Relaxed structures from a DFT study of an adlayer of CH3O on Si/Ti-terminated C54-TiSi2(131) (axes a < b < c)

They can include metastable forms and reference structures, such as a clean host or a free molecule. Learned potentials proposed many of the starting structures, and made any amorphous part.

A slab (C9H27O9Si48Ti24), relaxed in rev-vdW-DF2 with the first 36 atoms held:
117
Lattice="11.2998 0 0 -0.3276 9.7828 0 0 0 25" pbc="T T F"
Ti 2.534 0.134 6.02
Si -0.004 1.211 6
Si 8.731 2.317 6.04
Ti 6.192 3.394 6.02
Si 3.653 4.472 6
Si 1.088 5.578 6.04
Ti 9.849 6.655 6.02
Si 7.311 7.733 6
Si 4.746 8.839 6.04
Si 6.667 0.95 6.575
Si 4.103 2.057 6.615
Ti 1.564 3.134 6.596
Si 10.325 4.211 6.575
Si 7.76 5.317 6.615
Ti 5.221 6.395 6.596
Si 2.682 7.472 6.575
Si 0.117 8.578 6.615
Ti 8.879 9.656 6.596
Si 4.083 0.167 8.302
Si 1.518 1.274 8.342
Ti 10.279 2.351 8.322
Si 7.74 3.428 8.302
Si 5.175 4.535 8.342
Ti 2.636 5.612 8.322
Si 0.098 6.689 8.302
Si 8.832 7.796 8.342
Ti 6.294 8.873 8.322
Si 8.189 1.013 8.918
Ti 5.651 2.09 8.898
Si 3.112 3.168 8.878
Si 0.547 4.274 8.918
Ti 9.308 5.351 8.898
Si 6.769 6.428 8.878
Si 4.204 7.535 8.918
Ti 1.666 8.612 8.898
Si 10.427 9.69 8.878
Si 0.525 2.38 10.608
Ti 6.735 4.592 10.644
Si 4.191 5.667 10.625
Si 1.687 6.782 10.635
Si 7.836 8.911 10.595
Si 5.558 0.231 10.668
Ti 3.052 1.342 10.664
Si 9.215 3.478 10.678
Ti 10.382 7.836 10.689
Si 10.783 5.312 11.004
Si 7.172 2.119 11.148
Si 4.646 3.255 11.132
Ti 2.101 4.297 11.231
Si 8.275 6.524 11.202
Si 3.196 8.667 11.228
Si 0.663 9.752 11.169
Ti 9.744 1.029 11.329
Ti 5.74 7.565 11.262
Ti 7.162 0.303 12.829
Si 4.616 1.412 12.851
Si 2.004 2.434 12.917
Si 5.724 5.643 12.853
Si 0.874 5.828 12.862
Si 9.231 8.863 12.899
Si 8.194 4.747 12.96
Ti 3.207 6.79 13.02
Ti 10.821 3.627 13.06
Si 0.481 8.174 13.052
Si 8.639 2.374 13.218
Si 4.803 8.874 13.313
Si 3.698 4.222 13.397
Si 0.003 0.952 13.531
Ti 2.586 0.065 13.629
Si 7.217 7.609 13.618
Ti 6.132 3.275 13.679
Ti 9.876 6.55 13.686
O 7.731 1.507 14.481
O 3.77 8.143 14.555
O 3.259 5.366 14.695
O 10.848 3.681 14.881
O 10.901 1.012 15.174
O 6.989 7.584 15.306
O 2.624 0.499 15.417
O 5.925 3.33 15.498
H 1.64 4.285 15.463
O 9.928 6.534 15.506
C 2.262 5.155 15.709
H 9.829 8.949 15.741
H 5.899 5.865 15.762
H 1.616 6.045 15.777
C 7.806 1.155 15.877
H 7.658 5.705 15.947
H 8.349 0.209 15.975
C 3.959 8.055 15.987
H 3.183 2.364 16.076
C 6.81 6.399 16.07
H 0.263 9.199 16.09
C 10.575 9.69 16.055
H 6.775 1.025 16.231
C 10.471 3.678 16.215
H 4.298 7.044 16.233
H 9.42 4.01 16.319
H 4.709 8.795 16.296
C 2.576 1.496 16.391
H 8.301 1.957 16.44
H 2.994 8.275 16.462
H 1.538 1.839 16.552
H 10.573 2.662 16.63
H 2.767 4.994 16.677
C 5.624 3.515 16.84
H 11.107 4.367 16.799
C 9.9 6.794 16.875
H 4.795 4.236 16.977
H 10.649 0.275 17.066
H 6.724 6.69 17.131
H 9.158 7.574 17.117
H 10.893 7.133 17.229
H 5.323 2.562 17.312
H 2.978 1.117 17.352
H 6.504 3.903 17.389
H 9.627 5.889 17.445

A slab (C9H27O9Si48Ti24), relaxed in rev-vdW-DF2 with the first 36 atoms held:
117
Lattice="11.2998 0 0 -0.3276 9.7828 0 0 0 25" pbc="T T F"
Ti 2.534 0.134 6.02
Si -0.004 1.211 6
Si 8.731 2.317 6.04
Ti 6.192 3.394 6.02
Si 3.653 4.472 6
Si 1.088 5.578 6.04
Ti 9.849 6.655 6.02
Si 7.311 7.733 6
Si 4.746 8.839 6.04
Si 6.667 0.95 6.575
Si 4.103 2.057 6.615
Ti 1.564 3.134 6.596
Si 10.325 4.211 6.575
Si 7.76 5.317 6.615
Ti 5.221 6.395 6.596
Si 2.682 7.472 6.575
Si 0.117 8.578 6.615
Ti 8.879 9.656 6.596
Si 4.083 0.167 8.302
Si 1.518 1.274 8.342
Ti 10.279 2.351 8.322
Si 7.74 3.428 8.302
Si 5.175 4.535 8.342
Ti 2.636 5.612 8.322
Si 0.098 6.689 8.302
Si 8.832 7.796 8.342
Ti 6.294 8.873 8.322
Si 8.189 1.013 8.918
Ti 5.651 2.09 8.898
Si 3.112 3.168 8.878
Si 0.547 4.274 8.918
Ti 9.308 5.351 8.898
Si 6.769 6.428 8.878
Si 4.204 7.535 8.918
Ti 1.666 8.612 8.898
Si 10.427 9.69 8.878
Si 5.631 0.234 10.64
Si 0.521 2.4 10.599
Si 4.184 5.65 10.613
Si 1.595 6.734 10.647
Si 7.839 8.939 10.612
Ti 3.067 1.323 10.663
Si 9.197 3.491 10.686
Ti 6.707 4.605 10.689
Ti 10.382 7.844 10.656
Si 3.138 8.596 11.044
Si 10.808 5.325 11.054
Si 8.298 6.518 11.126
Si 0.641 9.781 11.131
Si 7.142 2.12 11.209
Si 4.635 3.246 11.167
Ti 5.762 7.554 11.239
Ti 9.747 1.05 11.304
Ti 2.104 4.304 11.303
Si 9.278 8.877 12.827
Si 1.927 2.355 12.852
Si 8.241 4.732 12.923
Si 5.613 5.693 12.947
Si 4.553 9.033 12.931
Ti 7.168 0.231 13.02
Si 4.484 1.632 13.003
Si 0.892 5.772 13.006
Si 0.5 8.149 12.966
Ti 10.825 3.623 13.091
Ti 3.144 6.915 13.064
Si 8.656 2.373 13.194
Si 7.327 7.444 13.409
Si 11.264 0.902 13.544
Si 3.601 4.207 13.532
Ti 2.586 0.058 13.64
Ti 6.198 3.328 13.653
Ti 9.828 6.58 13.664
O 7.76 1.604 14.517
O 6.915 8.531 14.738
O 10.935 3.686 14.903
O 2.956 6.934 14.881
O 3.124 4.303 15.143
O 10.825 0.954 15.175
O 2.862 0.075 15.437
H 4.997 7.952 15.398
O 6.146 3.623 15.464
O 9.721 6.614 15.473
H 2.149 2.573 15.78
C 6.004 8.178 15.789
H -0.237 8.822 15.806
C 7.993 1.434 15.932
H 1.528 5.95 15.981
H 8.415 0.436 16.093
H 3.909 2.648 16.113
C 2.983 3.24 16.059
C 2.248 6.781 16.069
C 11.179 0.046 16.202
H 8.686 2.204 16.284
C 10.82 3.816 16.276
H 6.389 7.294 16.32
H 1.694 7.707 16.302
H 7.024 1.545 16.436
H 5.11 5.142 16.409
H 5.944 9.026 16.485
H 4.476 0.69 16.561
H 9.775 4.042 16.559
C 5.976 4.471 16.559
H 0.154 4.645 16.642
C 3.505 0.172 16.667
H 0.766 0.408 16.744
H 6.883 5.087 16.705
H 11.133 2.881 16.775
C 9.394 6.868 16.801
H 2.939 6.55 16.902
H 8.748 7.76 16.884
H 10.009 9.763 16.91
H 2.778 3.676 17.053
H 3.366 8.954 17.093
H 8.857 6.009 17.243
H 2.891 0.742 17.391
H 10.307 7.044 17.401
H 5.809 3.882 17.482

A slab (C9H27O9Si48Ti24), relaxed in rev-vdW-DF2 with the first 36 atoms held:
117
Lattice="11.2998 0 0 -0.3276 9.7828 0 0 0 25" pbc="T T F"
Ti 2.534 0.134 6.02
Si -0.004 1.211 6
Si 8.731 2.317 6.04
Ti 6.192 3.394 6.02
Si 3.653 4.472 6
Si 1.088 5.578 6.04
Ti 9.849 6.655 6.02
Si 7.311 7.733 6
Si 4.746 8.839 6.04
Si 6.667 0.95 6.575
Si 4.103 2.057 6.615
Ti 1.564 3.134 6.596
Si 10.325 4.211 6.575
Si 7.76 5.317 6.615
Ti 5.221 6.395 6.596
Si 2.682 7.472 6.575
Si 0.117 8.578 6.615
Ti 8.879 9.656 6.596
Si 4.083 0.167 8.302
Si 1.518 1.274 8.342
Ti 10.279 2.351 8.322
Si 7.74 3.428 8.302
Si 5.175 4.535 8.342
Ti 2.636 5.612 8.322
Si 0.098 6.689 8.302
Si 8.832 7.796 8.342
Ti 6.294 8.873 8.322
Si 8.189 1.013 8.918
Ti 5.651 2.09 8.898
Si 3.112 3.168 8.878
Si 0.547 4.274 8.918
Ti 9.308 5.351 8.898
Si 6.769 6.428 8.878
Si 4.204 7.535 8.918
Ti 1.666 8.612 8.898
Si 10.427 9.69 8.878
Ti 3.059 1.321 10.618
Si 0.514 2.409 10.587
Si 4.202 5.683 10.622
Si 7.812 8.908 10.63
Si 5.568 0.242 10.678
Si 9.222 3.477 10.664
Ti 6.728 4.573 10.673
Si 1.582 6.758 10.663
Ti 10.368 7.838 10.654
Si 4.631 3.255 11.126
Si 10.816 5.325 11.111
Si 3.145 8.645 11.099
Si 0.929 0.042 11.22
Ti 9.734 1.019 11.193
Si 7.156 2.1 11.2
Si 8.281 6.502 11.19
Ti 2.122 4.315 11.258
Ti 5.737 7.603 11.396
Si 1.963 2.37 12.783
Si 4.474 1.562 12.888
Si 5.639 5.62 12.911
Si 0.599 8.019 12.877
Si 9.292 8.907 12.887
Ti 7.159 0.282 12.994
Si 8.238 4.718 12.965
Si 0.992 5.666 13.064
Ti 3.183 6.904 13.077
Si 8.718 2.291 13.235
Ti 10.837 3.577 13.187
Si 4.562 9 13.298
Si 11.204 0.974 13.402
Si 3.621 4.164 13.505
Si 7.399 7.437 13.534
Ti 2.464 0.072 13.642
Ti 6.19 3.294 13.644
Ti 9.953 6.532 13.62
O 8.091 1.363 14.582
O 5.604 9.273 14.649
O 3.243 6.904 14.893
O 10.91 3.726 15.009
O 3.201 4.239 15.138
O 7.38 7.496 15.223
O 10.14 6.746 15.407
O 2.321 0.035 15.458
O 6.128 3.296 15.467
H 1.877 2.718 15.648
H 9.757 1.209 15.819
H 5.808 6.239 15.786
C 5.624 0.014 15.943
C 8.672 1.028 15.854
H 3.607 2.329 15.876
C 2.853 3.132 15.945
H 5.895 1.076 15.979
H 7.456 5.563 15.974
C 6.851 6.484 16.053
H 4.221 9.685 16.137
H 8.151 9.747 16.054
C 2.964 6.874 16.253
C 10.84 3.992 16.367
H 1.875 6.77 16.414
H 10.463 8.525 16.384
H 8.208 1.661 16.627
H 9.834 4.362 16.64
C 10.194 7.474 16.59
C 1.84 0.244 16.746
H 0.879 0.794 16.718
H 0.279 4.765 16.65
H 3.469 6.013 16.724
H 3.305 7.804 16.738
H 5.878 9.228 16.686
C 5.934 3.555 16.821
H 11.055 3.076 16.952
H 2.789 3.483 16.99
H 5.194 4.362 16.968
H 6.875 6.844 17.096
H 9.213 7.459 17.098
H 2.558 0.837 17.346
H 5.561 2.655 17.345
H 6.884 3.856 17.3
H 10.948 7.045 17.278
H 1.347 9.067 17.265

A slab (C10H30O10Si48Ti24), relaxed in rev-vdW-DF2 with the first 36 atoms held:
122
Lattice="11.2998 0 0 -0.3276 9.7828 0 0 0 25" pbc="T T F"
Ti 2.534 0.134 6.02
Si -0.004 1.211 6
Si 8.731 2.317 6.04
Ti 6.192 3.394 6.02
Si 3.653 4.472 6
Si 1.088 5.578 6.04
Ti 9.849 6.655 6.02
Si 7.311 7.733 6
Si 4.746 8.839 6.04
Si 6.667 0.95 6.575
Si 4.103 2.057 6.615
Ti 1.564 3.134 6.596
Si 10.325 4.211 6.575
Si 7.76 5.317 6.615
Ti 5.221 6.395 6.596
Si 2.682 7.472 6.575
Si 0.117 8.578 6.615
Ti 8.879 9.656 6.596
Si 4.083 0.167 8.302
Si 1.518 1.274 8.342
Ti 10.279 2.351 8.322
Si 7.74 3.428 8.302
Si 5.175 4.535 8.342
Ti 2.636 5.612 8.322
Si 0.098 6.689 8.302
Si 8.832 7.796 8.342
Ti 6.294 8.873 8.322
Si 8.189 1.013 8.918
Ti 5.651 2.09 8.898
Si 3.112 3.168 8.878
Si 0.547 4.274 8.918
Ti 9.308 5.351 8.898
Si 6.769 6.428 8.878
Si 4.204 7.535 8.918
Ti 1.666 8.612 8.898
Si 10.427 9.69 8.878
Ti 3.06 1.314 10.627
Si 0.524 2.392 10.586
Si 9.22 3.47 10.642
Si 4.2 5.673 10.616
Si 1.601 6.747 10.647
Si 7.819 8.936 10.629
Si 5.573 0.235 10.674
Ti 6.718 4.583 10.668
Ti 10.368 7.838 10.657
Si 4.622 3.256 11.139
Si 10.789 5.335 11.081
Si 3.155 8.626 11.095
Si 0.641 9.767 11.139
Si 7.137 2.111 11.189
Si 8.278 6.508 11.16
Ti 9.756 1.035 11.303
Ti 2.113 4.302 11.273
Ti 5.75 7.59 11.364
Si 1.961 2.33 12.802
Si 4.495 1.544 12.875
Si 5.631 5.627 12.909
Si 0.527 8.101 12.938
Si 9.271 8.86 12.873
Ti 7.16 0.302 12.998
Si 8.192 4.777 12.973
Si 0.957 5.724 13.008
Ti 10.848 3.603 13.067
Ti 3.177 6.901 13.075
Si 8.652 2.409 13.153
Si 4.607 8.97 13.254
Si -0.027 0.911 13.493
Si 3.602 4.171 13.486
Si 7.384 7.438 13.523
Ti 2.559 0.031 13.646
Ti 6.161 3.293 13.666
Ti 9.934 6.515 13.672
O 7.878 1.609 14.516
O 5.624 9.253 14.628
O 10.976 3.616 14.876
O 3.126 6.894 14.9
O 3.134 4.232 15.106
O 11.015 0.931 15.168
O 7.398 7.517 15.216
O 2.533 0.029 15.468
H 1.899 2.616 15.532
O 5.981 3.382 15.493
O 10.029 6.468 15.486
H 9.516 9.045 15.612
H 3.638 2.342 15.806
H 5.647 6.505 15.764
H -0.036 8.824 15.835
C 8.217 1.523 15.919
C 2.832 3.088 15.874
H 7.174 5.583 15.917
C 10.441 9.549 15.932
H 5.337 0.886 16.023
C 6.718 6.58 16.028
C 5.252 9.595 15.957
H 9.188 1.997 16.078
H 1.548 7.3 16.148
H 8.271 0.465 16.193
C 2.551 6.838 16.165
H 4.379 9 16.242
C 10.973 3.761 16.254
H 7.431 2.027 16.487
H 2.454 5.785 16.478
H 9.955 3.994 16.612
H 0.346 4.584 16.554
H 6.093 9.356 16.622
H 0.009 2.825 16.734
C 2.37 0.283 16.827
C 5.681 3.731 16.808
H 4.929 4.539 16.848
C 9.859 6.695 16.846
H 2.712 3.402 16.926
H 3.177 7.37 16.906
H 10.669 0.068 16.99
H 1.585 1.04 16.991
H 9.191 7.556 17.021
H 6.805 6.904 17.079
H 3.308 0.656 17.277
H 6.59 4.067 17.341
H 9.402 5.819 17.341
H 10.831 6.892 17.338
H 5.276 2.86 17.361
H 1.75 9.15 17.369

A slab (C10H30O10Si48Ti24), relaxed in rev-vdW-DF2 with the first 36 atoms held:
122
Lattice="11.2998 0 0 -0.3276 9.7828 0 0 0 25" pbc="T T F"
Ti 2.534 0.134 6.02
Si -0.004 1.211 6
Si 8.731 2.317 6.04
Ti 6.192 3.394 6.02
Si 3.653 4.472 6
Si 1.088 5.578 6.04
Ti 9.849 6.655 6.02
Si 7.311 7.733 6
Si 4.746 8.839 6.04
Si 6.667 0.95 6.575
Si 4.103 2.057 6.615
Ti 1.564 3.134 6.596
Si 10.325 4.211 6.575
Si 7.76 5.317 6.615
Ti 5.221 6.395 6.596
Si 2.682 7.472 6.575
Si 0.117 8.578 6.615
Ti 8.879 9.656 6.596
Si 4.083 0.167 8.302
Si 1.518 1.274 8.342
Ti 10.279 2.351 8.322
Si 7.74 3.428 8.302
Si 5.175 4.535 8.342
Ti 2.636 5.612 8.322
Si 0.098 6.689 8.302
Si 8.832 7.796 8.342
Ti 6.294 8.873 8.322
Si 8.189 1.013 8.918
Ti 5.651 2.09 8.898
Si 3.112 3.168 8.878
Si 0.547 4.274 8.918
Ti 9.308 5.351 8.898
Si 6.769 6.428 8.878
Si 4.204 7.535 8.918
Ti 1.666 8.612 8.898
Si 10.427 9.69 8.878
Ti 3.063 1.318 10.649
Si 0.513 2.405 10.627
Ti 6.728 4.566 10.618
Si 4.186 5.645 10.569
Si 7.841 8.931 10.621
Si 5.574 0.238 10.694
Si 9.253 3.515 10.686
Si 1.586 6.752 10.654
Ti 10.376 7.837 10.651
Si 7.162 2.1 11.081
Si 8.282 6.508 11.133
Si 4.623 3.255 11.188
Si 10.838 5.389 11.214
Si 3.194 8.642 11.162
Si 0.645 9.755 11.171
Ti 2.102 4.306 11.252
Ti 5.744 7.567 11.316
Ti 9.73 1.068 11.359
Si 5.638 5.562 12.8
Ti 3.212 6.795 12.81
Si 4.578 1.457 12.9
Si 2.025 2.392 12.86
Si 8.164 4.801 12.877
Si 0.609 7.973 12.945
Si 9.312 8.884 12.882
Ti 10.841 3.59 13.027
Ti 7.154 0.339 13.075
Si 8.6 2.447 13.241
Si 1.132 5.625 13.285
Si 4.659 8.784 13.359
Si 0.097 0.944 13.479
Si 3.596 4.303 13.526
Si 7.299 7.418 13.49
Ti 2.58 0.027 13.612
Ti 6.222 3.258 13.642
Ti 9.851 6.564 13.646
O 9.618 2.751 14.608
O 0.346 4.765 14.595
O 4.08 7.581 14.554
O 7.246 0.387 14.914
O 6.929 7.452 15.14
O 0.071 1.014 15.171
O 3.418 4.259 15.218
O 2.667 0.005 15.432
O 6.209 3.256 15.466
H 5.757 5.782 15.531
O 9.735 6.648 15.475
H 2.243 2.579 15.614
H 9.321 9.721 15.681
H 3.99 2.34 15.805
H 7.493 5.573 15.826
C 3.173 3.064 15.945
C 9.286 3.082 15.947
C 6.661 6.291 15.892
C 3.723 7.413 15.928
H 10.881 8.864 15.883
C 10.708 0.059 15.972
H 9.056 4.157 16.031
C 0.622 4.796 16.01
H 2.648 7.591 16.046
C 6.741 0.303 16.208
H 5.688 0.642 16.232
H 8.414 2.494 16.249
H 1.524 5.394 16.186
H 3.948 6.375 16.206
H 0.782 3.77 16.355
H 11.061 5.234 16.517
H 10.143 2.827 16.586
H 4.291 8.112 16.557
H 6.463 9.041 16.556
C 2.507 0.212 16.797
C 6.06 3.507 16.828
C 9.478 6.997 16.8
H 7.327 0.931 16.903
H 6.515 6.587 16.946
H 8.726 7.802 16.862
H 10.752 0.394 17.024
H 1.776 1.015 16.989
H 3.089 3.325 17.013
H 5.291 4.279 17.001
H 3.469 0.487 17.272
H 7.008 3.86 17.273
H 10.403 7.336 17.302
H 1.809 9.079 17.296
H 5.752 2.595 17.367
H 9.092 6.127 17.367

A slab (C10H30O10Si48Ti24), relaxed in rev-vdW-DF2 with the first 36 atoms held:
122
Lattice="11.2998 0 0 -0.3276 9.7828 0 0 0 25" pbc="T T F"
Ti 2.534 0.134 6.02
Si -0.004 1.211 6
Si 8.731 2.317 6.04
Ti 6.192 3.394 6.02
Si 3.653 4.472 6
Si 1.088 5.578 6.04
Ti 9.849 6.655 6.02
Si 7.311 7.733 6
Si 4.746 8.839 6.04
Si 6.667 0.95 6.575
Si 4.103 2.057 6.615
Ti 1.564 3.134 6.596
Si 10.325 4.211 6.575
Si 7.76 5.317 6.615
Ti 5.221 6.395 6.596
Si 2.682 7.472 6.575
Si 0.117 8.578 6.615
Ti 8.879 9.656 6.596
Si 4.083 0.167 8.302
Si 1.518 1.274 8.342
Ti 10.279 2.351 8.322
Si 7.74 3.428 8.302
Si 5.175 4.535 8.342
Ti 2.636 5.612 8.322
Si 0.098 6.689 8.302
Si 8.832 7.796 8.342
Ti 6.294 8.873 8.322
Si 8.189 1.013 8.918
Ti 5.651 2.09 8.898
Si 3.112 3.168 8.878
Si 0.547 4.274 8.918
Ti 9.308 5.351 8.898
Si 6.769 6.428 8.878
Si 4.204 7.535 8.918
Ti 1.666 8.612 8.898
Si 10.427 9.69 8.878
Ti 3.06 1.314 10.627
Si 0.524 2.392 10.585
Si 9.22 3.47 10.641
Si 4.2 5.673 10.617
Si 1.6 6.746 10.647
Si 7.82 8.936 10.628
Si 5.573 0.235 10.673
Ti 6.718 4.583 10.668
Ti 10.369 7.838 10.657
Si 4.623 3.256 11.139
Si 10.789 5.335 11.082
Si 3.156 8.625 11.095
Si 0.641 9.767 11.139
Si 7.137 2.111 11.189
Si 8.278 6.508 11.159
Ti 9.756 1.035 11.304
Ti 2.113 4.301 11.273
Ti 5.75 7.591 11.365
Si 1.961 2.329 12.801
Si 4.494 1.544 12.875
Si 5.631 5.627 12.909
Si 0.528 8.101 12.939
Si 9.271 8.859 12.872
Ti 7.16 0.301 12.997
Si 8.193 4.776 12.971
Si 0.958 5.723 13.009
Ti 10.848 3.603 13.067
Ti 3.178 6.901 13.075
Si 8.652 2.409 13.152
Si 4.607 8.97 13.255
Si -0.026 0.91 13.493
Si 3.602 4.17 13.486
Si 7.384 7.437 13.523
Ti 2.559 0.031 13.647
Ti 6.162 3.292 13.665
Ti 9.934 6.515 13.672
O 7.876 1.611 14.514
O 5.623 9.255 14.629
O 10.975 3.614 14.877
O 3.129 6.893 14.901
O 3.134 4.23 15.106
O 11.017 0.93 15.168
O 7.394 7.518 15.215
O 2.536 0.03 15.469
H 1.899 2.613 15.532
O 5.982 3.381 15.492
O 10.026 6.467 15.485
H 9.517 9.044 15.612
H 3.638 2.339 15.805
H 5.641 6.51 15.762
H -0.035 8.823 15.836
C 8.218 1.525 15.917
C 2.833 3.085 15.873
H 7.166 5.583 15.915
C 10.442 9.548 15.933
H 5.336 0.889 16.025
C 6.712 6.581 16.026
C 5.252 9.598 15.958
H 9.188 2 16.073
H 8.272 0.467 16.191
C 2.56 6.837 16.168
H 1.556 7.298 16.155
H 4.378 9.002 16.242
C 10.976 3.76 16.254
H 7.433 2.029 16.486
H 2.466 5.784 16.481
H 9.96 3.992 16.615
H 0.351 4.582 16.552
H 6.092 9.358 16.624
H 0.014 2.822 16.733
C 2.372 0.283 16.829
C 5.68 3.729 16.807
H 4.928 4.536 16.847
C 9.858 6.694 16.846
H 2.714 3.399 16.925
H 3.188 7.369 16.905
H 10.669 0.067 16.99
H 1.585 1.039 16.993
H 9.189 7.554 17.021
H 6.798 6.904 17.078
H 3.31 0.659 17.278
H 6.589 4.067 17.34
H 9.404 5.817 17.341
H 10.83 6.894 17.336
H 5.276 2.858 17.359
H 1.753 9.15 17.371

A slab (C10H30O10Si48Ti24), relaxed in rev-vdW-DF2 with the first 36 atoms held:
122
Lattice="11.2998 0 0 -0.3276 9.7828 0 0 0 25" pbc="T T F"
Ti 2.534 0.134 6.02
Si -0.004 1.211 6
Si 8.731 2.317 6.04
Ti 6.192 3.394 6.02
Si 3.653 4.472 6
Si 1.088 5.578 6.04
Ti 9.849 6.655 6.02
Si 7.311 7.733 6
Si 4.746 8.839 6.04
Si 6.667 0.95 6.575
Si 4.103 2.057 6.615
Ti 1.564 3.134 6.596
Si 10.325 4.211 6.575
Si 7.76 5.317 6.615
Ti 5.221 6.395 6.596
Si 2.682 7.472 6.575
Si 0.117 8.578 6.615
Ti 8.879 9.656 6.596
Si 4.083 0.167 8.302
Si 1.518 1.274 8.342
Ti 10.279 2.351 8.322
Si 7.74 3.428 8.302
Si 5.175 4.535 8.342
Ti 2.636 5.612 8.322
Si 0.098 6.689 8.302
Si 8.832 7.796 8.342
Ti 6.294 8.873 8.322
Si 8.189 1.013 8.918
Ti 5.651 2.09 8.898
Si 3.112 3.168 8.878
Si 0.547 4.274 8.918
Ti 9.308 5.351 8.898
Si 6.769 6.428 8.878
Si 4.204 7.535 8.918
Ti 1.666 8.612 8.898
Si 10.427 9.69 8.878
Ti 3.043 1.312 10.645
Si 0.508 2.382 10.583
Si 4.193 5.663 10.611
Ti 10.38 7.823 10.612
Si 7.826 8.954 10.644
Si 5.579 0.255 10.685
Si 9.236 3.495 10.674
Ti 6.713 4.562 10.661
Si 1.59 6.742 10.652
Si 4.624 3.231 11.145
Si 10.853 5.377 11.136
Si 8.274 6.516 11.119
Si 3.158 8.622 11.084
Si 0.621 9.756 11.168
Si 7.181 2.099 11.258
Ti 2.113 4.29 11.264
Ti 9.724 1.083 11.407
Ti 5.746 7.594 11.356
Si 9.315 8.797 12.827
Si 4.504 1.518 12.898
Si 1.949 2.35 12.868
Ti 10.829 3.537 12.878
Si 8.193 4.73 12.855
Si 5.62 5.61 12.89
Si 0.582 7.946 12.871
Ti 7.16 0.26 13.037
Ti 3.147 6.851 13.046
Si 0.975 5.501 13.238
Si 4.6 8.933 13.247
Si 0.016 0.869 13.477
Si 3.618 4.166 13.491
Si 7.385 7.346 13.513
Si 8.69 2.374 13.623
Ti 6.189 3.282 13.639
Ti 9.927 6.466 13.647
Ti 2.223 9.776 13.633
O 8.18 1.084 14.681
O 9.916 3.129 14.685
O 5.545 9.147 14.672
O 3.107 6.903 14.884
O 11.098 0.831 15.157
O 3.321 4.261 15.151
O 7.388 7.438 15.207
O 2.523 0.036 15.456
O 6.125 3.232 15.462
O 10.011 6.397 15.465
H 1.82 2.895 15.637
H 9.584 8.951 15.566
H 0.031 8.692 15.734
H 5.673 6.374 15.776
H 3.496 2.326 15.866
C 2.836 3.203 15.943
H 7.228 5.489 15.89
C 10.524 9.426 15.882
C 10.163 3.466 16.044
C 6.748 6.474 16.021
C 5.065 9.349 15.996
C 8.108 0.955 16.104
H 10.865 4.309 16.058
H 1.817 5.806 16.058
C 2.438 6.719 16.092
H 4.175 8.729 16.147
H 5.136 0.627 16.152
H 1.777 7.579 16.283
H 7.71 9.668 16.332
H 7.229 1.488 16.479
H 9.221 3.76 16.535
H 9.015 1.365 16.553
H 10.611 2.601 16.556
H 5.846 9.045 16.705
C 2.348 0.324 16.808
C 5.878 3.514 16.805
C 9.93 6.622 16.832
H 1.572 1.096 16.942
H 5.161 4.347 16.899
H 3.159 6.621 16.927
H 2.802 3.546 16.993
H 10.457 9.684 16.952
H 6.846 6.787 17.075
H 9.219 7.437 17.056
H 10.92 6.894 17.247
H 3.286 0.689 17.264
H 5.449 2.633 17.319
H 6.813 3.788 17.329
H 9.579 5.72 17.365
H 1.709 9.209 17.37
